Relaxed structures: P31c Ge3N4(10-10) on P-3m1 SrMg2As2(10-11)

3 cells of Ge3N4(10-10) on 4 of SrMg2As2(10-11), with [1-213] along [01-1-1]; the film is strained by +4.8% and −4.4% in the plane and +0.3% along its normal. The learned potential PET-MAD placed the film on the substrate, for up to three pairs of terminations. DFT then relaxed up to 6 Å on each side of the interface, with the rest of the substrate held and the rest of the film rigid, and the same atoms of each slab alone.

The interface (48 As, 108 Ge, 48 Mg, 144 N and 24 Sr atoms), relaxed in r2SCAN+rVV10:
372
Lattice="-6.603 8.3142 0 -11.0049 -8.3142 0 0 0 53.76" pbc="T T F"
Mg -13.208 -4.022 6.653
Mg -8.806 -4.022 6.653
Mg -11.007 4.292 6.653
Mg -6.605 4.292 6.653
As -15.408 -2.72 7.065
As -11.006 -2.72 7.065
As -6.604 -2.72 7.065
As -8.805 5.594 7.065
Sr -13.208 -0.382 7.332
Sr -8.806 -0.382 7.332
Sr -4.404 -0.382 7.332
Sr -6.605 7.932 7.332
As -8.806 -6.454 7.565
As -11.007 1.861 7.565
As -6.605 1.861 7.565
As -2.203 1.861 7.565
Mg -11.006 -5.213 8.403
Mg -13.207 3.101 8.403
Mg -8.805 3.102 8.403
Mg -4.403 3.102 8.403
Mg -15.408 -2.304 9.711
Mg -11.006 -2.304 9.711
Mg -6.604 -2.304 9.711
Mg -8.805 6.01 9.711
As -13.208 -0.984 10.459
As -8.806 -0.984 10.459
As -4.404 -0.984 10.459
As -6.605 7.33 10.459
Sr -15.409 1.328 10.732
Sr -11.007 1.328 10.732
Sr -6.605 1.328 10.732
Sr -2.203 1.328 10.732
As -11.006 -4.689 11.001
As -6.604 -4.689 11.001
As -8.805 3.625 11.001
As -4.403 3.625 11.001
Mg -13.206 -3.387 11.722
Mg -8.804 -3.387 11.722
Mg -11.005 4.927 11.722
Mg -6.603 4.927 11.722
Mg -13.206 -0.535 13.11
Mg -8.804 -0.535 13.11
Mg -4.402 -0.535 13.11
Mg -6.603 7.78 13.11
As -15.407 0.765 13.87
As -11.005 0.765 13.87
As -6.603 0.765 13.87
As -2.201 0.765 13.87
Sr -11.005 -5.244 14.11
Sr -13.206 3.07 14.11
Sr -8.804 3.07 14.11
Sr -4.402 3.07 14.11
As -13.206 -2.939 14.351
As -8.804 -2.938 14.351
As -4.402 -2.939 14.351
As -6.603 5.376 14.351
Mg -15.407 -1.639 15.11
Mg -11.005 -1.639 15.11
Mg -6.603 -1.639 15.11
Mg -2.201 -1.639 15.11
Mg -15.407 1.213 16.498
Mg -11.005 1.213 16.498
Mg -6.603 1.213 16.498
Mg -2.201 1.213 16.498
As -11.005 -5.801 17.258
As -13.206 2.513 17.258
As -8.804 2.513 17.258
As -4.402 2.513 17.258
Sr -13.206 -3.496 17.498
Sr -8.804 -3.496 17.498
Sr -11.005 4.818 17.498
Sr -6.603 4.818 17.498
As -15.407 -1.19 17.738
As -11.005 -1.19 17.738
As -6.603 -1.191 17.738
As -2.201 -1.19 17.738
Mg -11.005 -8.205 18.498
Mg -13.206 0.109 18.498
Mg -8.804 0.109 18.498
Mg -4.402 0.109 18.498
Mg -11.005 -5.353 19.886
Mg -13.206 2.961 19.886
Mg -8.804 2.961 19.886
Mg -4.402 2.961 19.886
As -8.82 -3.999 20.649
As -13.249 -4.008 20.656
As -6.569 4.226 20.705
As -10.977 4.281 20.716
Sr -6.577 -1.755 20.835
Sr -11.054 -1.752 20.868
Sr -15.442 -1.719 20.872
Sr -8.754 6.525 20.859
As -11.044 -7.759 21.041
As -8.791 0.473 21.116
As -4.387 0.493 21.11
As -13.198 0.555 21.071
Mg -8.83 -6.491 21.716
Mg -2.23 1.868 21.817
Mg -10.945 1.823 21.89
Mg -6.604 1.77 21.932
Mg -8.703 -3.747 23.321
Mg -13.449 -3.689 23.358
Mg -6.449 4.49 23.423
Mg -10.913 4.445 23.504
As -6.527 -2.355 24.007
Sr -11.09 -8.175 24.099
As -15.51 -1.976 24.108
Sr -13.226 0.232 24.14
As -8.557 5.932 24.084
As -8.978 -6.054 24.201
As -11.288 -2.424 24.23
Sr -4.331 -0.087 24.236
Sr -8.832 -0.082 24.364
As -2.219 2.256 24.366
As -10.938 2.119 24.451
As -6.577 2.103 24.528
Mg -11.05 -4.957 25.532
Mg -4.327 2.519 25.849
Mg -8.866 2.593 26.072
Ge -6.68 -2.564 26.334
Ge -7.614 5.782 26.306
Ge -12.35 -2.497 26.405
Mg -8.184 -5.937 26.542
Ge -15.551 -1.117 26.546
N -14.107 -2.186 27.026
N -8.381 -2.092 27.026
N -3.848 0.833 27.065
N -15.326 0.584 27.238
N -9.266 0.866 27.212
N -6.221 6.614 27.219
N -12.553 -4.273 27.295
N -6.908 -4.33 27.252
N -7.668 4.028 27.265
N -9.144 6.226 27.263
N -9.803 -4.756 27.358
N -5.477 -1.728 27.388
N -11.325 -1.458 27.446
Ge -3.823 -0.874 27.563
Ge -9.571 -0.837 27.606
N -10.418 3.396 27.687
N -4.558 3.42 27.672
Ge -14.205 -3.716 28.005
Ge -8.537 -3.651 27.992
Ge -9.218 4.65 28.152
Ge -12.114 3.606 28.446
Ge -6.252 3.646 28.449
Ge -11.228 -4.764 28.514
Ge -10.055 1.718 28.634
Ge -4.232 1.686 28.643
Ge -15.912 0.969 28.951
Ge -6.477 6.712 29.1
Ge -11.615 -1.626 29.25
Ge -5.778 -1.646 29.217
N -11.839 1.937 29.217
N -10.978 -6.439 29.273
N -5.988 1.999 29.268
N -4.172 -0.746 29.449
N -9.986 -0.771 29.496
N -1.343 -0.685 29.736
N -6.332 4.985 29.72
N -11.425 -3.391 29.772
N -8.502 -3.389 29.79
N -5.604 -3.386 29.758
N -14.361 -3.332 29.79
N -16.051 -0.699 29.753
N -13.067 -0.718 29.845
N -7.201 -0.71 29.816
N -14.654 1.935 29.942
N -2.902 2.051 29.904
N -9.223 4.988 29.903
N -8.816 2.031 29.978
Ge -13.008 1.064 30.311
Ge -7.192 1.088 30.304
Ge -1.286 1.079 30.292
Ge -8.669 -1.652 30.386
Ge -14.579 -1.606 30.362
Ge -2.808 -1.579 30.372
Ge -8.408 -4.829 30.926
Ge -3.263 3.564 30.941
Ge -9.135 3.542 30.983
Ge -6.267 4.652 31.532
Ge -11.395 -3.678 31.563
Ge -5.528 -3.682 31.553
N -12.799 -4.704 32.02
N -6.93 -4.704 32.02
N -9.871 -4.623 32.029
N -7.664 3.61 32.02
N -10.605 3.691 32.029
N -4.736 3.691 32.029
N -12.659 0.838 32.119
N -6.789 0.838 32.119
N -0.92 0.838 32.119
N -14.431 -1.569 32.182
N -8.562 -1.569 32.182
N -2.693 -1.569 32.182
N -11.458 -2.091 32.519
N -5.589 -2.091 32.519
N -6.323 6.223 32.519
Ge -12.847 -0.872 32.802
Ge -6.978 -0.872 32.802
Ge -7.712 7.442 32.802
Ge -12.436 -6.067 33.199
Ge -13.17 2.248 33.199
Ge -7.301 2.248 33.199
Ge -15.737 -1.908 33.42
Ge -9.868 -1.908 33.42
Ge -3.999 -1.908 33.42
Ge -9.547 -5.029 33.816
Ge -10.281 3.286 33.816
Ge -4.411 3.286 33.816
N -14.761 2.067 34.1
N -8.892 2.067 34.1
N -3.022 2.067 34.1
N -11.129 -5.727 34.436
N -11.863 2.587 34.436
N -5.993 2.587 34.436
N -9.357 -3.319 34.499
N -10.091 4.996 34.499
N -4.221 4.996 34.499
N -16.1 -0.548 34.601
N -13.172 -0.465 34.589
N -10.231 -0.548 34.601
N -7.303 -0.465 34.589
N -4.362 -0.548 34.601
N -1.433 -0.465 34.589
Ge -14.704 0.492 35.069
Ge -8.835 0.492 35.069
Ge -2.966 0.492 35.069
Ge -11.711 -0.608 35.684
Ge -5.841 -0.608 35.684
Ge -6.575 7.706 35.684
Ge -11.294 -5.771 36.269
Ge -9.761 -3.098 36.278
Ge -12.028 2.543 36.269
Ge -6.158 2.543 36.269
Ge -10.494 5.216 36.278
Ge -4.625 5.216 36.278
N -11.396 -2.223 36.536
N -5.526 -2.223 36.536
N -6.26 6.091 36.536
N -11.075 -7.507 36.872
N -12.768 -4.857 36.884
N -9.833 -4.856 36.868
N -6.899 -4.857 36.884
N -14.741 0.806 36.878
N -11.809 0.807 36.872
N -8.872 0.806 36.878
N -5.939 0.807 36.872
N -3.002 0.806 36.878
N -10.566 3.459 36.868
N -7.632 3.458 36.884
N -4.697 3.459 36.868
N -14.33 -2.223 37.214
N -8.46 -2.223 37.214
N -9.194 6.091 37.214
Ge -8.361 -5.772 37.483
Ge -12.694 -3.099 37.472
Ge -6.825 -3.099 37.472
Ge -9.095 2.542 37.483
Ge -3.226 2.542 37.483
Ge -7.559 5.215 37.472
Ge -14.644 -0.609 38.068
Ge -8.774 -0.608 38.068
Ge -2.905 -0.609 38.068
Ge -11.036 -7.823 38.681
Ge -11.77 0.491 38.681
Ge -5.901 0.491 38.681
N -16.107 -0.466 39.161
N -13.166 -0.547 39.152
N -10.238 -0.466 39.161
N -7.297 -0.547 39.152
N -4.369 -0.466 39.161
N -1.427 -0.547 39.152
N -8.195 -5.726 39.314
N -12.292 -3.32 39.251
N -6.423 -3.32 39.251
N -8.929 2.588 39.314
N -3.059 2.588 39.314
N -7.156 4.995 39.251
N -11.091 -6.248 39.651
N -11.825 2.066 39.651
N -5.956 2.066 39.651
Ge -12.481 -5.029 39.934
Ge -13.214 3.285 39.934
Ge -7.345 3.285 39.934
Ge -12.803 -1.91 40.331
Ge -6.934 -1.91 40.331
Ge -7.668 6.405 40.331
Ge -9.501 -6.066 40.552
Ge -10.235 2.249 40.552
Ge -4.366 2.249 40.552
Ge -15.783 -0.871 40.948
Ge -9.914 -0.871 40.948
Ge -4.045 -0.872 40.948
N -14.394 -2.09 41.231
N -8.525 -2.09 41.231
N -9.258 6.224 41.231
N -11.496 -1.57 41.568
N -5.627 -1.57 41.568
N -15.593 0.839 41.631
N -9.724 0.839 41.631
N -3.855 0.839 41.631
N -6.36 6.744 41.568
N -9.864 -4.705 41.733
N -12.805 -4.622 41.721
N -6.936 -4.622 41.721
N -10.598 3.609 41.733
N -4.728 3.609 41.733
N -7.67 3.692 41.721
Ge -14.332 -3.684 42.184
Ge -8.463 -3.684 42.184
Ge -9.197 4.63 42.184
Ge -11.334 -4.795 42.813
Ge -12.068 3.52 42.813
Ge -6.199 3.519 42.813
Ge -11.571 -1.662 43.384
Ge -5.702 -1.662 43.384
Ge -6.435 6.653 43.384
Ge -15.988 1.079 43.464
Ge -10.119 1.079 43.464
Ge -4.25 1.079 43.464
N -11.022 -6.314 43.801
N -11.756 2 43.801
N -5.887 2 43.801
N -15.961 -0.726 43.919
N -10.091 -0.726 43.919
N -4.222 -0.726 43.919
N -14.373 -3.366 43.963
N -11.386 -3.376 43.956
N -8.503 -3.366 43.963
N -5.517 -3.376 43.956
N -9.237 4.948 43.963
N -6.25 4.939 43.956
N -12.878 -0.805 44.313
N -7.009 -0.805 44.313
N -1.14 -0.805 44.313
Ge -14.493 -1.619 44.462
Ge -8.623 -1.619 44.462
Ge -2.754 -1.619 44.462
N -14.756 1.931 44.491
N -8.887 1.931 44.491
N -3.018 1.931 44.491
Ge -12.238 -6.576 45.241
Ge -8.433 -4.725 45.237
Ge -12.972 1.738 45.241
Ge -7.103 1.739 45.241
Ge -9.166 3.589 45.237
Ge -3.297 3.589 45.237
Ge -11.436 -3.759 45.751
Ge -5.566 -3.759 45.751
Ge -6.3 4.555 45.751
N -12.703 -4.927 46.096
N -6.833 -4.927 46.096
N -7.567 3.387 46.096
Ge -12.497 -0.803 46.24
Ge -6.628 -0.803 46.24
Ge -7.361 7.511 46.24
N -9.756 -4.233 46.435
N -14.226 -1.564 46.352
N -8.356 -1.564 46.352
N -2.487 -1.564 46.352
N -10.49 4.081 46.435
N -4.621 4.081 46.435
N -11.518 -7.45 46.624
N -12.252 0.864 46.624
N -6.382 0.864 46.624
N -11.392 -2.179 46.761
N -5.522 -2.179 46.761
N -6.256 6.135 46.761
Ge -15.495 -2.52 47.124
Ge -9.626 -2.52 47.124
Ge -3.756 -2.52 47.124

The strained slab of P31c Ge3N4(10-10) alone (108 Ge and 144 N atoms), relaxed in r2SCAN+rVV10:
252
Lattice="-6.603 8.3142 0 -11.0049 -8.3142 0 0 0 33.6" pbc="T T F"
Ge -12.552 -2.508 6.681
Ge -6.682 -2.508 6.68
Ge -7.415 5.806 6.679
N -14.312 -2.186 6.95
N -8.442 -2.185 6.95
N -9.174 6.128 6.95
N -15.178 0.875 7.055
N -9.309 0.874 7.055
N -3.439 0.873 7.055
N -12.696 -4.226 7.28
N -6.827 -4.226 7.279
N -11.28 -1.519 7.338
N -5.41 -1.519 7.337
N -7.562 4.089 7.278
N -6.144 6.794 7.336
Ge -15.398 -0.791 7.458
Ge -9.529 -0.792 7.458
Ge -3.659 -0.793 7.458
N -9.782 -4.935 7.587
N -10.516 3.379 7.588
N -4.648 3.379 7.589
Ge -14.391 -3.772 7.953
Ge -8.521 -3.772 7.952
Ge -9.255 4.542 7.953
Ge -9.297 -6.582 8.45
Ge -11.37 -4.734 8.473
Ge -10.03 1.732 8.45
Ge -4.161 1.732 8.45
Ge -12.104 3.581 8.473
Ge -6.236 3.582 8.473
N -11.074 -6.382 9.215
Ge -11.541 -1.61 9.238
Ge -5.672 -1.61 9.238
N -11.807 1.933 9.214
N -5.937 1.934 9.214
Ge -6.405 6.704 9.237
N -15.791 -0.808 9.377
N -9.922 -0.808 9.377
N -4.053 -0.808 9.377
N -14.329 -3.382 9.741
N -11.439 -3.363 9.732
N -8.459 -3.382 9.74
N -5.569 -3.362 9.733
N -9.193 4.933 9.741
N -6.303 4.952 9.733
N -13.016 -0.725 9.777
N -7.147 -0.725 9.777
N -1.277 -0.726 9.776
N -14.669 2.015 9.872
N -8.798 2.016 9.871
N -2.929 2.015 9.872
Ge -13.045 1.082 10.238
Ge -7.175 1.082 10.237
Ge -1.306 1.08 10.238
Ge -14.492 -1.669 10.319
Ge -8.622 -1.669 10.319
Ge -2.753 -1.668 10.319
Ge -8.394 -4.801 10.888
Ge -9.128 3.513 10.888
Ge -3.259 3.513 10.888
Ge -11.391 -3.682 11.516
Ge -5.522 -3.682 11.516
Ge -6.256 4.633 11.517
N -12.793 -4.703 11.968
N -6.924 -4.703 11.968
N -9.865 -4.622 11.977
N -7.657 3.611 11.968
N -10.599 3.692 11.977
N -4.729 3.692 11.977
N -14.425 -1.567 12.13
N -8.556 -1.567 12.13
N -2.686 -1.567 12.13
N -12.653 0.839 12.067
N -6.783 0.839 12.067
N -0.914 0.839 12.067
N -11.452 -2.089 12.467
N -5.583 -2.089 12.467
N -6.316 6.225 12.467
Ge -12.841 -0.871 12.75
Ge -6.972 -0.871 12.75
Ge -7.706 7.443 12.75
Ge -12.43 -6.065 13.147
Ge -13.164 2.249 13.147
Ge -7.295 2.249 13.147
Ge -15.731 -1.907 13.368
Ge -9.862 -1.907 13.368
Ge -3.993 -1.907 13.368
Ge -9.541 -5.027 13.764
Ge -10.275 3.287 13.764
Ge -4.405 3.287 13.764
N -14.755 2.069 14.048
N -8.885 2.069 14.048
N -3.016 2.069 14.048
N -11.123 -5.726 14.384
N -9.351 -3.317 14.447
N -11.857 2.589 14.384
N -5.987 2.589 14.384
N -10.085 4.997 14.447
N -4.215 4.997 14.447
N -16.094 -0.547 14.549
N -13.166 -0.464 14.537
N -10.225 -0.547 14.549
N -7.297 -0.464 14.537
N -4.356 -0.547 14.549
N -1.427 -0.464 14.537
Ge -14.698 0.493 15.017
Ge -8.829 0.493 15.017
Ge -2.96 0.494 15.017
Ge -11.704 -0.607 15.632
Ge -5.835 -0.607 15.632
Ge -6.569 7.707 15.632
Ge -11.288 -5.769 16.217
Ge -9.754 -3.096 16.226
Ge -12.022 2.545 16.217
Ge -6.152 2.545 16.217
Ge -10.488 5.218 16.226
Ge -4.619 5.218 16.226
N -11.389 -2.221 16.484
N -5.52 -2.221 16.484
N -6.254 6.093 16.484
N -11.069 -7.506 16.82
N -12.762 -4.855 16.832
N -9.827 -4.854 16.816
N -6.893 -4.855 16.832
N -14.735 0.807 16.826
N -11.802 0.808 16.82
N -8.866 0.807 16.826
N -5.933 0.808 16.82
N -2.996 0.807 16.826
N -10.56 3.46 16.816
N -7.626 3.459 16.832
N -4.691 3.46 16.816
N -14.323 -2.222 17.162
N -8.454 -2.222 17.162
N -9.188 6.092 17.162
Ge -8.355 -5.771 17.43
Ge -12.688 -3.097 17.42
Ge -6.819 -3.097 17.42
Ge -9.089 2.544 17.43
Ge -3.22 2.544 17.43
Ge -7.553 5.217 17.42
Ge -14.638 -0.607 18.015
Ge -8.768 -0.607 18.015
Ge -2.899 -0.607 18.015
Ge -11.03 -7.821 18.63
Ge -11.764 0.493 18.63
Ge -5.894 0.493 18.63
N -16.101 -0.465 19.109
N -13.16 -0.546 19.1
N -10.232 -0.465 19.109
N -7.291 -0.546 19.1
N -4.363 -0.465 19.109
N -1.421 -0.546 19.1
N -12.286 -3.318 19.199
N -6.416 -3.318 19.199
N -7.15 4.996 19.199
N -8.189 -5.725 19.262
N -8.923 2.59 19.262
N -3.053 2.59 19.262
N -11.085 -6.246 19.599
N -11.819 2.068 19.599
N -5.95 2.068 19.599
Ge -12.474 -5.028 19.882
Ge -13.208 3.286 19.882
Ge -7.339 3.286 19.882
Ge -12.797 -1.908 20.279
Ge -6.928 -1.908 20.279
Ge -7.662 6.406 20.279
Ge -9.495 -6.064 20.5
Ge -4.359 2.25 20.5
Ge -10.229 2.25 20.5
Ge -15.777 -0.87 20.896
Ge -9.908 -0.87 20.896
Ge -4.038 -0.87 20.896
N -14.388 -2.088 21.18
N -8.519 -2.088 21.18
N -9.252 6.226 21.18
N -11.49 -1.569 21.516
N -5.621 -1.569 21.516
N -6.354 6.746 21.516
N -15.587 0.84 21.579
N -9.718 0.84 21.579
N -3.849 0.84 21.579
N -9.858 -4.704 21.681
N -12.799 -4.621 21.669
N -6.93 -4.621 21.669
N -10.592 3.61 21.681
N -4.722 3.61 21.681
N -7.663 3.693 21.669
Ge -14.326 -3.683 22.132
Ge -8.457 -3.683 22.132
Ge -9.191 4.631 22.132
Ge -11.328 -4.793 22.761
Ge -12.062 3.521 22.761
Ge -6.192 3.521 22.761
Ge -11.565 -1.66 23.332
Ge -5.696 -1.66 23.332
Ge -6.429 6.654 23.332
Ge -15.982 1.081 23.412
Ge -10.113 1.081 23.412
Ge -4.244 1.081 23.412
N -11.016 -6.312 23.749
N -11.75 2.002 23.749
N -5.881 2.002 23.749
N -14.366 -3.365 23.911
N -11.38 -3.374 23.904
N -8.497 -3.365 23.911
N -5.51 -3.374 23.904
N -15.954 -0.725 23.867
N -10.085 -0.725 23.867
N -4.216 -0.725 23.867
N -9.231 4.949 23.911
N -6.244 4.94 23.904
N -12.872 -0.804 24.261
N -7.003 -0.804 24.261
N -1.134 -0.804 24.261
Ge -14.487 -1.618 24.41
Ge -8.617 -1.618 24.41
Ge -2.748 -1.618 24.41
N -14.75 1.932 24.439
N -8.881 1.932 24.439
N -3.011 1.932 24.439
Ge -12.232 -6.574 25.189
Ge -8.426 -4.724 25.185
Ge -12.966 1.74 25.189
Ge -7.097 1.74 25.189
Ge -9.16 3.59 25.185
Ge -3.291 3.59 25.185
Ge -11.43 -3.758 25.699
Ge -5.56 -3.758 25.699
Ge -6.294 4.556 25.699
N -12.697 -4.926 26.044
N -6.827 -4.926 26.044
N -7.561 3.389 26.044
Ge -12.491 -0.802 26.189
Ge -6.622 -0.802 26.189
Ge -7.355 7.513 26.189
N -14.22 -1.562 26.3
N -8.35 -1.562 26.3
N -2.481 -1.563 26.3
N -9.75 -4.232 26.383
N -10.484 4.083 26.383
N -4.615 4.083 26.383
N -11.512 -7.449 26.573
N -12.246 0.865 26.573
N -6.376 0.865 26.573
N -11.385 -2.178 26.709
N -5.516 -2.178 26.709
N -6.25 6.137 26.709
Ge -15.489 -2.519 27.072
Ge -9.619 -2.519 27.072
Ge -3.75 -2.519 27.072
